Relaxed point defects in Al7Te8Sb2 (C2)

Each is one defect in a periodic cell, named by the atoms that it adds and removes. Nearby atoms may have rearranged, and its site needn't be the most stable one. Unless it was free, the lattice is the bulk crystal's, which may come from another functional.

One interstitial Sb atom (Al28Sb9Te32, charge +1), loosely relaxed in r2SCAN+rVV10:
69
Lattice="14.5217 0 0.0135 -7.1973 -7.3422 10.3636 7.1973 -7.3422 -10.3636" pbc="T T T"
Al 8.249 -7.453 -9.817
Al 12.452 -7.757 -9.478
Te 8.094 -5.666 -7.881
Al 18.188 -8.662 -7.834
Te 11.958 -7.304 -6.885
Al 10.518 -5.03 -6.924
Sb 15.76 -9 -6.696
Al 10.182 -9.211 -6.298
Te 5.495 -7.848 -6.078
Te 14.49 -4.726 -5.167
Sb 13.656 -10.916 -5.067
Sb 17 -10.925 -4.898
Sb 9.464 -3.655 -4.887
Te 8.888 -7.942 -4.35
Al 4.162 -9.057 -4.127
Al 7.756 -10.194 -3.477
Al 15.096 -2.904 -3.466
Sb 13.273 -8.622 -3.374
Te 2.406 -7.191 -3.404
Al 3.87 -4.971 -3.377
Te 13.332 -12.796 -2.581
Al 10.742 -8.749 -2.592
Te 6.312 -5.673 -2.516
Te 12.865 -2.489 -2.089
Te 5.593 -9.805 -2.03
Te 9.546 -10.939 -1.654
Te 2.362 -3.612 -1.64
Al 6.554 -3.207 -1.626
Al 13.794 -10.385 -1.474
Te 1.832 -10.392 -0.766
Al 1.966 -7.74 -0.82
Te 9.102 -3.086 -0.799
Te 3.322 -14.162 -0.684
Al 6.152 -7.57 -0.656
Te 10.539 -6.897 -0.677
Te 7.283 -13.674 0.19
Te 0.052 -6.308 0.159
Te 11.196 -14.177 0.596
Al 8.345 -7.613 0.683
Te 3.967 -6.86 0.688
Te 5.378 -3.055 0.804
Te 12.609 -10.366 0.897
Al 12.536 -7.723 0.874
Te 12.055 -3.583 1.616
Al 7.927 -3.253 1.59
Te 4.815 -10.992 1.703
Al 0.651 -10.524 1.651
Te 1.465 -2.362 1.92
Te 8.844 -9.824 2.109
Te 8.196 -5.698 2.536
Al 3.694 -8.71 2.575
Te 12.07 -7.201 3.448
Al 10.637 -4.991 3.378
Al -0.663 -2.818 3.414
Al 6.632 -10.26 3.507
Sb 1.305 -8.943 3.679
Al 10.381 -9.154 4.19
Sb 3.87 -4.36 4.321
Te 5.548 -7.98 4.374
Sb -2.334 -10.967 4.92
Te -0.115 -4.625 5.155
Te 8.946 -7.924 6.086
Al 4.068 -9.197 6.223
Sb -1.311 -8.944 6.715
Al 3.618 -5.005 6.877
Te 2.323 -7.296 6.979
Al -3.696 -8.708 7.82
Al 1.952 -7.787 9.549
Al 6.187 -7.569 9.562

One interstitial Sb atom (Al28Sb9Te32, charge +3), loosely relaxed in r2SCAN+rVV10:
69
Lattice="14.5217 0 0.0135 -7.1973 -7.3422 10.3636 7.1973 -7.3422 -10.3636" pbc="T T T"
Al 8.433 -7.635 -9.738
Al 12.548 -7.73 -9.531
Al 18.269 -8.713 -7.897
Te 8.107 -5.758 -7.885
Al 10.518 -5.01 -6.968
Sb 15.812 -8.793 -6.886
Te 12.071 -7.194 -6.946
Al 10.386 -9.108 -6.362
Te 5.526 -8.058 -6.017
Sb 16.886 -10.864 -5.167
Sb 12.117 -10.846 -5.176
Te 14.518 -4.804 -5.195
Sb 9.492 -3.677 -4.891
Te 8.969 -8.05 -4.381
Al 4.118 -9.116 -4.038
Al 7.844 -10.307 -3.49
Sb 13.206 -8.738 -3.476
Te 2.418 -7.209 -3.457
Al 15.144 -2.997 -3.497
Al 3.96 -5.016 -3.425
Al 11.101 -12.368 -3.235
Al 10.747 -8.707 -2.492
Te 6.381 -5.763 -2.524
Te 13.567 -12.895 -2.296
Te 5.618 -9.947 -2.056
Te 12.928 -2.565 -2.126
Te 2.435 -3.66 -1.682
Al 6.633 -3.267 -1.679
Te 9.605 -10.956 -1.587
Al 13.862 -10.346 -1.469
Al 1.929 -7.754 -0.88
Te 9.189 -3.049 -0.883
Te 1.886 -10.398 -0.763
Al 6.027 -7.653 -0.678
Te 10.394 -6.877 -0.628
Te 14.204 -6.495 -0.628
Te 7.519 -13.74 0.431
Te 11.385 -14.225 0.59
Al 8.229 -7.786 0.647
Te 3.868 -6.84 0.68
Te 5.419 -3.033 0.739
Al 12.462 -7.757 0.814
Te 12.616 -10.402 0.873
Al 7.959 -3.062 1.463
Te 4.839 -10.99 1.65
Al 0.652 -10.603 1.649
Te 12.198 -3.637 1.583
Te 1.671 -2.569 2.014
Te 8.883 -9.898 2.107
Te 8.243 -5.603 2.271
Al 3.651 -8.754 2.514
Al 10.693 -5.044 3.23
Te 12.156 -7.214 3.405
Al 6.667 -10.345 3.473
Al -0.539 -2.971 3.454
Sb 1.296 -8.999 3.674
Al 10.489 -9.207 4.125
Te 5.542 -8.051 4.307
Sb -2.231 -11.013 4.875
Sb 7.289 -5.269 5.177
Te 0.068 -4.782 5.161
Te 9.066 -8.036 6.057
Al 4.107 -9.222 6.229
Sb -1.221 -8.991 6.677
Te 2.471 -7.213 6.934
Al -3.577 -8.759 7.835
Al 2.106 -7.751 9.516
Te -3.8 -6.837 9.648
Al 6.36 -7.774 9.678

One interstitial Sb atom (Al28Sb9Te32, charge -1), loosely relaxed in r2SCAN+rVV10:
69
Lattice="14.5217 0 0.0135 -7.1973 -7.3422 10.3636 7.1973 -7.3422 -10.3636" pbc="T T T"
Al 8.294 -7.55 -9.653
Te 18.464 -6.852 -9.628
Al 12.488 -7.683 -9.473
Te 8.097 -5.6 -7.857
Al 18.214 -8.741 -7.767
Te 12.007 -7.158 -6.901
Al 10.509 -4.947 -6.919
Sb 15.816 -8.908 -6.663
Al 10.376 -9.165 -6.174
Te 5.609 -8.021 -6.055
Te 14.429 -4.73 -5.12
Sb 9.498 -3.581 -4.862
Sb 16.793 -10.924 -4.84
Te 8.961 -7.94 -4.271
Al 4.188 -9.209 -4.152
Sb 13.197 -8.932 -3.641
Al 7.911 -10.252 -3.453
Al 11.195 -12.29 -3.363
Te 2.615 -7.24 -3.405
Al 3.99 -5.017 -3.351
Al 15.082 -3.001 -3.334
Al 10.837 -8.656 -2.472
Te 6.442 -5.651 -2.47
Te 5.704 -9.87 -2.055
Te 12.861 -2.469 -1.995
Te 9.701 -10.927 -1.609
Al 13.841 -10.443 -1.555
Te 2.437 -3.683 -1.592
Al 6.6 -3.178 -1.561
Te 14.114 -6.405 -1.53
Te 1.85 -10.26 -0.783
Al 1.804 -7.59 -0.774
Al 6.227 -7.624 -0.673
Te 9.134 -2.986 -0.729
Te 3.291 -14.178 -0.642
Te 10.593 -6.864 -0.511
Te 7.266 -13.608 0.043
Te 4.044 -6.859 0.615
Al 8.372 -7.609 0.743
Te 12.638 -10.323 0.845
Te 5.414 -2.983 0.85
Al 12.622 -7.665 1.08
Sb 0.354 -6.363 1.235
Al 0.66 -10.449 1.606
Te 4.829 -10.937 1.706
Te 12.096 -3.687 1.717
Al 7.946 -3.179 1.685
Te 1.661 -2.448 2.073
Te 8.842 -9.839 2.171
Al 3.718 -8.646 2.544
Te 8.125 -5.663 2.558
Al -0.542 -2.972 3.441
Al 6.622 -10.243 3.543
Al 10.545 -4.995 3.487
Sb 1.325 -8.885 3.644
Te 11.922 -7.229 3.653
Al 10.323 -9.221 4.306
Te 5.563 -7.945 4.38
Sb 4.948 -3.653 4.899
Sb -2.286 -10.95 4.965
Te 0.119 -4.729 5.19
Te 8.904 -8.023 6.202
Al 4.133 -9.165 6.267
Sb -1.283 -8.925 6.779
Te 2.518 -7.166 7.015
Al -3.678 -8.745 7.886
Te 6.428 -5.597 7.908
Al 2.052 -7.689 9.587
Al 6.246 -7.552 9.707

One interstitial Sb atom (Al28Sb9Te32, charge -3), loosely relaxed in r2SCAN+rVV10:
69
Lattice="14.5217 0 0.0135 -7.1973 -7.3422 10.3636 7.1973 -7.3422 -10.3636" pbc="T T T"
Al 8.259 -7.47 -9.631
Te 18.494 -6.838 -9.585
Al 12.503 -7.684 -9.488
Al 18.368 -8.691 -7.638
Te 12.005 -7.199 -6.929
Al 10.536 -4.951 -6.851
Sb 15.882 -8.894 -6.707
Al 10.379 -9.238 -6.181
Te 5.603 -7.868 -5.959
Te 14.497 -4.708 -5.131
Sb 16.811 -10.869 -4.828
Sb 9.624 -3.748 -4.716
Te 8.959 -7.914 -4.357
Al 4.194 -9.104 -4.178
Sb 13.171 -8.934 -3.731
Al 7.86 -10.172 -3.535
Al 4.036 -5.015 -3.395
Al 15.134 -2.962 -3.358
Te 2.594 -7.172 -3.314
Al 10.815 -8.621 -2.541
Te 6.466 -5.648 -2.452
Te 13.639 -12.863 -2.438
Te 5.683 -9.841 -2.067
Te 12.965 -2.456 -1.935
Te 9.673 -10.901 -1.686
Te 13.819 -6.589 -1.699
Al 13.867 -10.337 -1.569
Te 2.482 -3.67 -1.618
Al 6.645 -3.161 -1.588
Te 1.836 -10.011 -0.703
Al 1.668 -7.27 -0.681
Te 9.171 -2.983 -0.725
Te 3.288 -14.157 -0.632
Al 6.21 -7.626 -0.645
Te 10.453 -6.819 -0.6
Te 7.276 -13.605 0.014
Al 12.808 -7.366 0.669
Te 4.098 -6.815 0.692
Te 12.661 -10.088 0.808
Al 8.346 -7.612 0.756
Te 5.455 -2.979 0.816
Te 4.812 -10.912 1.743
Al 0.645 -10.318 1.672
Sb 0.585 -6.574 1.735
Te 12.068 -3.665 1.722
Al 7.981 -3.183 1.68
Te 1.722 -2.381 2.013
Te 8.856 -9.838 2.163
Te 0.916 -12.849 2.516
Al 3.717 -8.605 2.618
Te 8.122 -5.657 2.575
Al -0.056 -4.203 2.788
Al 6.645 -10.233 3.544
Te 11.922 -7.206 3.486
Al 10.562 -4.986 3.514
Sb 1.337 -8.808 3.773
Al 10.386 -9.167 4.254
Te 5.594 -7.974 4.456
Sb 4.878 -3.801 4.796
Sb -2.244 -10.909 4.95
Te 0.125 -4.798 5.292
Te 8.957 -7.992 6.173
Al 4.182 -9.268 6.326
Sb -1.263 -8.884 6.772
Al 3.99 -4.951 6.969
Te 2.594 -7.233 7.072
Al -3.653 -8.713 7.886
Al 2.098 -7.688 9.633
Al 6.252 -7.484 9.703

One interstitial Sb atom (Al28Sb9Te32, charge +2, atomic moments summing to 0.5 μB), loosely relaxed in r2SCAN+rVV10:
69
Lattice="14.5217 0 0.0135 -7.1973 -7.3422 10.3636 7.1973 -7.3422 -10.3636" pbc="T T T"
Al 8.289 -7.408 -9.851
Al 12.46 -7.763 -9.489
Al 18.199 -8.667 -7.871
Te 8.074 -5.68 -7.869
Te 11.965 -7.293 -6.891
Al 10.506 -5.025 -6.919
Sb 15.721 -8.905 -6.821
Al 10.176 -9.167 -6.311
Te 5.47 -7.937 -6.043
Te 14.488 -4.727 -5.167
Sb 16.868 -10.874 -5.009
Sb 13.735 -10.837 -4.992
Sb 9.448 -3.65 -4.881
Te 8.905 -7.91 -4.338
Al 4.062 -9.048 -4.083
Al 7.804 -10.183 -3.489
Al 15.094 -2.908 -3.465
Te 2.363 -7.17 -3.383
Al 3.865 -4.96 -3.382
Sb 13.297 -8.565 -3.315
Te 13.369 -12.746 -2.571
Al 10.744 -8.733 -2.575
Te 6.295 -5.708 -2.535
Te 5.574 -9.912 -2.098
Te 12.871 -2.504 -2.075
Te 9.551 -10.921 -1.624
Te 2.364 -3.604 -1.642
Al 6.545 -3.24 -1.64
Al 13.792 -10.345 -1.415
Al 1.952 -7.735 -0.786
Te 9.1 -3.114 -0.824
Te 3.367 -14.129 -0.712
Te 1.831 -10.387 -0.742
Al 6.138 -7.643 -0.707
Te 10.539 -6.885 -0.652
Te 0.034 -6.296 0.166
Te 7.359 -13.703 0.331
Te 11.231 -14.176 0.573
Al 8.327 -7.654 0.648
Te 3.992 -6.887 0.674
Te 5.336 -3.067 0.781
Te 12.597 -10.353 0.941
Al 12.527 -7.707 0.921
Al 7.88 -3.245 1.535
Te 12.036 -3.623 1.645
Te 4.81 -10.997 1.706
Al 0.64 -10.531 1.685
Te 1.484 -2.322 1.882
Te 8.839 -9.827 2.118
Te 8.093 -5.704 2.484
Al 3.695 -8.717 2.583
Al 10.519 -5.051 3.317
Al -0.619 -2.844 3.373
Al 6.624 -10.261 3.51
Te 12.048 -7.171 3.502
Sb 1.304 -8.931 3.688
Al 10.368 -9.156 4.202
Te 5.539 -7.987 4.392
Sb 3.772 -4.363 4.368
Sb -2.342 -10.973 4.907
Te 0.282 -4.641 5.026
Te 8.939 -7.921 6.094
Al 4.071 -9.215 6.236
Sb -1.302 -8.968 6.707
Te 2.344 -7.296 7.004
Al 3.656 -5.016 6.95
Al -3.688 -8.703 7.811
Al 6.223 -7.585 9.546
Al 1.963 -7.812 9.565

One interstitial Sb atom (Al28Sb9Te32, charge -2, atomic moments summing to 0.5 μB), relaxed in r2SCAN+rVV10:
69
Lattice="14.5217 0 0.0135 -7.1973 -7.3422 10.3636 7.1973 -7.3422 -10.3636" pbc="T T T"
Al 8.28 -7.493 -9.638
Te 18.469 -6.849 -9.619
Al 12.484 -7.686 -9.481
Al 18.211 -8.751 -7.768
Te 11.989 -7.182 -6.915
Al 10.503 -4.949 -6.865
Sb 15.81 -8.92 -6.667
Al 10.364 -9.203 -6.188
Te 5.579 -8.032 -6.027
Te 14.451 -4.727 -5.12
Sb 16.781 -10.933 -4.844
Sb 9.543 -3.666 -4.769
Te 8.943 -7.953 -4.304
Al 4.138 -9.193 -4.114
Sb 13.173 -8.939 -3.693
Al 7.9 -10.251 -3.445
Al 3.987 -5.027 -3.358
Al 15.096 -2.976 -3.356
Te 2.585 -7.222 -3.344
Te 13.621 -12.923 -2.471
Al 10.82 -8.64 -2.496
Te 6.442 -5.66 -2.469
Te 5.69 -9.882 -2.052
Te 12.904 -2.468 -1.964
Te 9.707 -10.929 -1.621
Al 13.864 -10.413 -1.585
Te 13.938 -6.602 -1.591
Te 2.429 -3.688 -1.599
Al 6.607 -3.183 -1.581
Te 1.86 -10.199 -0.77
Al 6.235 -7.644 -0.671
Te 9.137 -2.988 -0.722
Te 3.287 -14.175 -0.648
Al 1.711 -7.503 -0.617
Te 10.515 -6.842 -0.555
Te 7.27 -13.608 0.05
Te 4.11 -6.852 0.645
Al 8.366 -7.63 0.738
Te 12.654 -10.198 0.792
Al 12.835 -7.498 0.766
Te 5.409 -2.987 0.829
Al 0.649 -10.38 1.603
Te 4.807 -10.941 1.734
Sb 0.591 -6.524 1.653
Te 12.09 -3.696 1.726
Al 7.936 -3.193 1.684
Te 1.619 -2.412 2.057
Te 8.845 -9.854 2.165
Te 0.893 -12.89 2.515
Al 3.724 -8.628 2.566
Te 8.113 -5.674 2.551
Al 6.628 -10.249 3.543
Te 11.94 -7.236 3.512
Al 10.548 -5.036 3.495
Al -0.555 -2.979 3.456
Sb 1.302 -8.791 3.62
Al 10.366 -9.185 4.256
Te 5.567 -7.971 4.423
Sb 4.898 -3.733 4.839
Sb -2.294 -10.953 4.957
Te 0.124 -4.728 5.204
Te 8.934 -8.014 6.17
Al 4.141 -9.224 6.297
Sb -1.288 -8.927 6.761
Te 2.528 -7.2 7.028
Al 3.986 -4.961 6.979
Al -3.68 -8.75 7.881
Al 2.056 -7.691 9.597
Al 6.255 -7.522 9.699

One interstitial Te atom (Al28Sb8Te33, charge +2), relaxed in r2SCAN+rVV10:
69
Lattice="14.5217 0 0.0135 -7.1973 -7.3422 10.3636 7.1973 -7.3422 -10.3636" pbc="T T T"
Al 8.294 -7.47 -9.82
Al 12.454 -7.769 -9.471
Al 18.254 -8.646 -7.864
Te 8.084 -5.695 -7.876
Te 11.964 -7.334 -6.864
Al 10.512 -5.048 -6.918
Sb 15.762 -8.886 -6.828
Al 10.124 -9.163 -6.33
Te 5.504 -7.875 -6.049
Te 14.485 -4.732 -5.168
Sb 13.94 -10.783 -5.066
Sb 16.985 -10.837 -5
Sb 9.45 -3.673 -4.884
Te 8.885 -7.968 -4.336
Al 4.14 -9.001 -4.072
Al 7.732 -10.217 -3.468
Al 15.091 -2.908 -3.47
Te 2.377 -7.167 -3.391
Al 3.866 -4.957 -3.385
Sb 13.338 -8.543 -3.311
Te 13.379 -12.757 -2.609
Al 10.772 -8.743 -2.593
Te 6.295 -5.705 -2.527
Te 12.866 -2.489 -2.087
Te 5.566 -9.834 -2.014
Te 9.564 -10.941 -1.662
Al 6.547 -3.233 -1.654
Te 2.362 -3.602 -1.646
Al 13.807 -10.356 -1.44
Te 1.842 -10.385 -0.751
Al 1.936 -7.728 -0.8
Te 9.102 -3.091 -0.839
Te 3.357 -14.156 -0.695
Te 10.514 -6.9 -0.675
Al 6.108 -7.58 -0.647
Te -0.03 -6.291 0.046
Te 7.383 -13.731 0.399
Te 11.245 -14.169 0.567
Al 8.314 -7.63 0.673
Te 3.932 -6.867 0.714
Te 5.368 -3.061 0.78
Te 12.599 -10.365 0.911
Al 12.514 -7.717 0.884
Al 7.914 -3.242 1.533
Te 12.034 -3.61 1.63
Te 4.811 -11.02 1.705
Al 0.643 -10.551 1.666
Te 1.455 -2.42 1.92
Te 8.831 -9.828 2.104
Te 8.121 -5.688 2.512
Al 3.681 -8.743 2.582
Al 10.562 -5.045 3.324
Al -0.676 -2.859 3.432
Al 6.625 -10.271 3.503
Te 12.062 -7.196 3.463
Sb 1.289 -8.96 3.685
Al 10.369 -9.158 4.182
Te 5.533 -7.994 4.373
Te 3.852 -4.261 4.448
Sb -2.342 -10.97 4.903
Te -0.167 -4.656 5.183
Te 8.947 -7.927 6.082
Al 4.065 -9.219 6.221
Sb -1.302 -8.954 6.696
Al 3.657 -5.046 6.949
Te 2.322 -7.292 6.959
Al -3.684 -8.706 7.806
Al 1.979 -7.792 9.544
Al 6.238 -7.573 9.538

One interstitial Te atom (Al28Sb8Te33, charge +4), loosely relaxed in r2SCAN+rVV10:
69
Lattice="14.5217 0 0.0135 -7.1973 -7.3422 10.3636 7.1973 -7.3422 -10.3636" pbc="T T T"
Al 8.314 -7.35 -9.934
Al 12.445 -7.796 -9.505
Al 18.252 -8.654 -7.916
Te 8.067 -5.711 -7.888
Sb 15.7 -8.762 -7.015
Te 11.98 -7.345 -6.883
Al 10.504 -5.045 -6.934
Al 10.043 -9.027 -6.419
Te 5.487 -7.996 -6.022
Sb 16.871 -10.771 -5.16
Te 14.481 -4.741 -5.19
Sb 14.02 -10.607 -5.079
Sb 9.431 -3.682 -4.9
Te 8.89 -7.912 -4.333
Al 4.024 -8.996 -4.034
Al 15.087 -2.93 -3.48
Al 7.813 -10.152 -3.422
Te 16.845 -7.148 -3.369
Al 3.865 -4.957 -3.405
Sb 13.386 -8.454 -3.264
Te 13.393 -12.706 -2.705
Al 10.803 -8.73 -2.604
Te 6.283 -5.764 -2.566
Te 5.54 -10.011 -2.126
Te 12.875 -2.512 -2.076
Te 2.366 -3.613 -1.662
Al 6.542 -3.295 -1.671
Te 9.584 -10.919 -1.616
Al 13.8 -10.334 -1.43
Te 9.104 -3.146 -0.866
Te 3.416 -14.121 -0.76
Te 1.834 -10.405 -0.761
Al 1.941 -7.746 -0.775
Al 6.144 -7.689 -0.73
Te 10.57 -6.895 -0.677
Te 0.06 -6.283 0.221
Te 11.283 -14.175 0.531
Te 7.448 -13.807 0.536
Al 8.35 -7.699 0.606
Te 4.01 -6.938 0.661
Te 5.316 -3.091 0.755
Te 12.593 -10.36 0.919
Al 12.55 -7.71 0.926
Al 7.86 -3.258 1.466
Te 4.819 -11.042 1.691
Al 0.634 -10.558 1.671
Te 12.006 -3.668 1.654
Te 1.478 -2.34 1.776
Te 8.847 -9.845 2.106
Te 8.014 -5.727 2.429
Al 3.696 -8.767 2.571
Al 10.427 -5.146 3.245
Al -0.604 -2.832 3.27
Al 6.628 -10.271 3.489
Te 12.046 -7.172 3.522
Sb 1.296 -8.955 3.669
Al 10.366 -9.182 4.201
Te 5.524 -8 4.381
Te 3.257 -4.354 4.463
Sb -2.332 -10.998 4.873
Te 0.465 -4.658 4.981
Te 8.934 -7.94 6.078
Al 4.085 -9.272 6.214
Sb -1.291 -9.006 6.688
Te 2.325 -7.351 6.997
Al 3.649 -5.117 7.057
Al -3.682 -8.719 7.78
Al 6.254 -7.556 9.455
Al 1.991 -7.85 9.576

One interstitial Te atom (Al28Sb8Te33, charge -2), loosely relaxed in r2SCAN+rVV10:
69
Lattice="14.5217 0 0.0135 -7.1973 -7.3422 10.3636 7.1973 -7.3422 -10.3636" pbc="T T T"
Al 8.287 -7.49 -9.642
Al 12.491 -7.677 -9.496
Al 18.209 -8.713 -7.767
Te 12.003 -7.205 -6.928
Al 10.537 -4.967 -6.883
Sb 15.806 -8.9 -6.673
Al 10.377 -9.241 -6.204
Te 5.573 -7.997 -6.023
Te 14.489 -4.71 -5.134
Sb 16.775 -10.912 -4.848
Sb 9.618 -3.733 -4.744
Te 8.953 -7.963 -4.336
Al 4.133 -9.173 -4.115
Sb 13.178 -8.946 -3.727
Al 7.903 -10.24 -3.447
Te 2.593 -7.186 -3.355
Al 4 -4.994 -3.383
Al 15.125 -2.941 -3.386
Te 13.644 -12.89 -2.458
Al 10.83 -8.634 -2.522
Te 6.438 -5.651 -2.469
Te 5.687 -9.862 -2.054
Te 12.947 -2.446 -1.964
Te 13.87 -6.61 -1.683
Te 9.721 -10.927 -1.638
Al 13.875 -10.371 -1.58
Te 2.444 -3.659 -1.617
Al 6.621 -3.17 -1.591
Te 3.289 -14.156 -0.652
Te 1.854 -10.091 -0.724
Al 6.187 -7.622 -0.658
Te 9.147 -2.974 -0.721
Al 1.65 -7.383 -0.623
Te 10.481 -6.821 -0.598
Te 7.274 -13.595 0.034
Te 11.28 -14.161 0.742
Al 8.344 -7.609 0.722
Al 12.868 -7.386 0.69
Te 4.059 -6.835 0.674
Te 12.687 -10.096 0.807
Te 5.413 -2.977 0.809
Te 4.823 -10.927 1.73
Al 0.668 -10.362 1.662
Te 0.617 -6.547 1.716
Te 12.093 -3.653 1.722
Al 7.935 -3.177 1.679
Te 1.608 -2.415 2.046
Te 8.855 -9.832 2.139
Te 0.912 -12.888 2.511
Te 8.116 -5.657 2.544
Al 3.715 -8.632 2.609
Te 11.962 -7.189 3.445
Al 6.65 -10.237 3.533
Al 10.547 -4.999 3.482
Al -0.561 -2.944 3.47
Sb 1.367 -8.938 3.811
Al 10.403 -9.156 4.208
Te 5.596 -7.966 4.426
Sb 4.885 -3.794 4.789
Sb -2.261 -10.92 4.939
Te 0.099 -4.714 5.209
Te 8.976 -7.982 6.133
Al 4.174 -9.227 6.303
Sb -1.27 -8.901 6.759
Te 2.557 -7.204 7.034
Al 4.008 -4.955 6.959
Al -3.663 -8.719 7.869
Al 2.068 -7.677 9.596
Al 6.267 -7.494 9.7

One interstitial Te atom (Al28Sb8Te33, charge -4), relaxed in r2SCAN+rVV10:
69
Lattice="14.5217 0 0.0135 -7.1973 -7.3422 10.3636 7.1973 -7.3422 -10.3636" pbc="T T T"
Al 8.245 -7.471 -9.611
Te 18.434 -6.819 -9.579
Al 12.463 -7.694 -9.536
Al 18.304 -8.746 -7.712
Te 12.011 -7.194 -6.96
Al 10.557 -4.941 -6.932
Sb 15.845 -8.931 -6.719
Al 10.398 -9.254 -6.198
Te 5.792 -8.251 -6.164
Te 14.358 -4.701 -5.097
Sb 16.81 -10.906 -4.851
Sb 9.635 -3.675 -4.798
Te 8.968 -7.949 -4.365
Al 4.198 -9.116 -4.294
Sb 13.16 -8.924 -3.743
Te 17.117 -7.143 -3.728
Al 7.869 -10.2 -3.47
Al 4.07 -5.047 -3.459
Al 11.232 -12.27 -3.393
Al 15.151 -3.013 -3.318
Al 10.83 -8.614 -2.527
Te 13.662 -12.813 -2.39
Te 6.488 -5.687 -2.448
Te 5.639 -9.798 -2.115
Te 12.99 -2.435 -1.888
Te 13.722 -6.532 -1.788
Te 9.705 -10.913 -1.663
Al 13.957 -10.26 -1.567
Te 2.484 -3.818 -1.598
Al 6.614 -3.187 -1.605
Al 1.763 -6.841 -0.914
Te 1.89 -9.835 -0.751
Te 3.236 -14.185 -0.669
Te 9.142 -2.984 -0.743
Al 6.16 -7.627 -0.604
Te 10.418 -6.846 -0.59
Te 7.178 -13.637 -0.199
Al 12.873 -7.24 0.637
Al 8.321 -7.693 0.733
Te 12.754 -9.965 0.81
Te 4.198 -6.728 0.836
Te 5.424 -2.994 0.796
Al 0.758 -10.255 1.598
Te 11.983 -3.707 1.622
Te 4.845 -10.884 1.705
Te 0.553 -6.203 1.738
Al 7.941 -3.23 1.667
Te 1.733 -2.4 1.986
Te 8.877 -9.916 2.152
Te 0.92 -12.798 2.472
Te 8.092 -5.718 2.534
Al 3.792 -8.569 2.628
Al -0.254 -3.879 2.959
Te 11.936 -7.2 3.444
Al 6.657 -10.227 3.535
Al 10.507 -5.02 3.465
Sb 1.431 -8.873 3.81
Al 10.414 -9.179 4.214
Te 5.643 -7.968 4.483
Sb 4.921 -3.798 4.783
Sb -2.204 -10.889 4.927
Te 0.191 -4.816 5.312
Te 8.965 -8.052 6.149
Al 4.252 -9.243 6.35
Sb -1.267 -8.873 6.785
Te 2.635 -7.219 7.052
Al -3.679 -8.799 7.891
Al 2.076 -7.687 9.593
Al 6.233 -7.448 9.735

One interstitial Te atom (Al28Sb8Te33, charge +3, atomic moments summing to 0.6 μB), relaxed in r2SCAN+rVV10:
69
Lattice="14.5217 0 0.0135 -7.1973 -7.3422 10.3636 7.1973 -7.3422 -10.3636" pbc="T T T"
Al 8.313 -7.427 -9.874
Al 12.447 -7.781 -9.501
Al 18.232 -8.655 -7.912
Te 8.068 -5.708 -7.888
Sb 15.709 -8.823 -6.938
Te 11.969 -7.336 -6.888
Al 10.501 -5.051 -6.937
Al 10.105 -9.119 -6.367
Te 5.468 -7.953 -6.044
Te 14.487 -4.737 -5.193
Sb 16.909 -10.804 -5.115
Sb 13.968 -10.725 -5.043
Sb 9.436 -3.673 -4.907
Te 8.886 -7.943 -4.347
Al 4.056 -8.994 -4.049
Al 7.778 -10.208 -3.489
Al 15.086 -2.921 -3.485
Te 16.851 -7.155 -3.372
Al 3.86 -4.96 -3.4
Sb 13.349 -8.506 -3.293
Te 13.392 -12.73 -2.639
Al 10.772 -8.745 -2.608
Te 6.288 -5.742 -2.572
Te 5.555 -9.939 -2.098
Te 12.866 -2.507 -2.093
Te 9.564 -10.935 -1.652
Te 2.36 -3.606 -1.662
Al 6.545 -3.271 -1.683
Al 13.804 -10.339 -1.427
Te 9.1 -3.117 -0.871
Te 1.84 -10.399 -0.76
Al 1.947 -7.743 -0.783
Te 3.385 -14.137 -0.74
Al 6.14 -7.653 -0.722
Te 10.56 -6.897 -0.689
Te 0.052 -6.303 0.214
Te 7.416 -13.777 0.449
Te 11.264 -14.175 0.532
Al 8.342 -7.675 0.611
Te 3.998 -6.91 0.668
Te 5.337 -3.074 0.742
Te 12.593 -10.365 0.917
Al 12.532 -7.718 0.911
Al 7.877 -3.251 1.477
Te 12.007 -3.645 1.632
Te 4.809 -11.031 1.687
Al 0.637 -10.558 1.664
Te 1.47 -2.385 1.857
Te 8.837 -9.842 2.09
Te 8.048 -5.714 2.441
Al 3.692 -8.751 2.564
Al 10.474 -5.113 3.255
Al -0.648 -2.866 3.353
Al 6.623 -10.275 3.482
Te 12.043 -7.188 3.498
Sb 1.294 -8.949 3.661
Al 10.355 -9.173 4.182
Te 5.533 -8.002 4.368
Te 3.721 -4.282 4.448
Sb -2.352 -10.989 4.878
Te 0.198 -4.674 5.032
Te 8.934 -7.934 6.073
Al 4.071 -9.244 6.206
Sb -1.299 -8.986 6.675
Te 2.332 -7.308 6.956
Al 3.664 -5.065 6.983
Al -3.685 -8.712 7.782
Al 1.985 -7.817 9.534
Al 6.255 -7.583 9.499
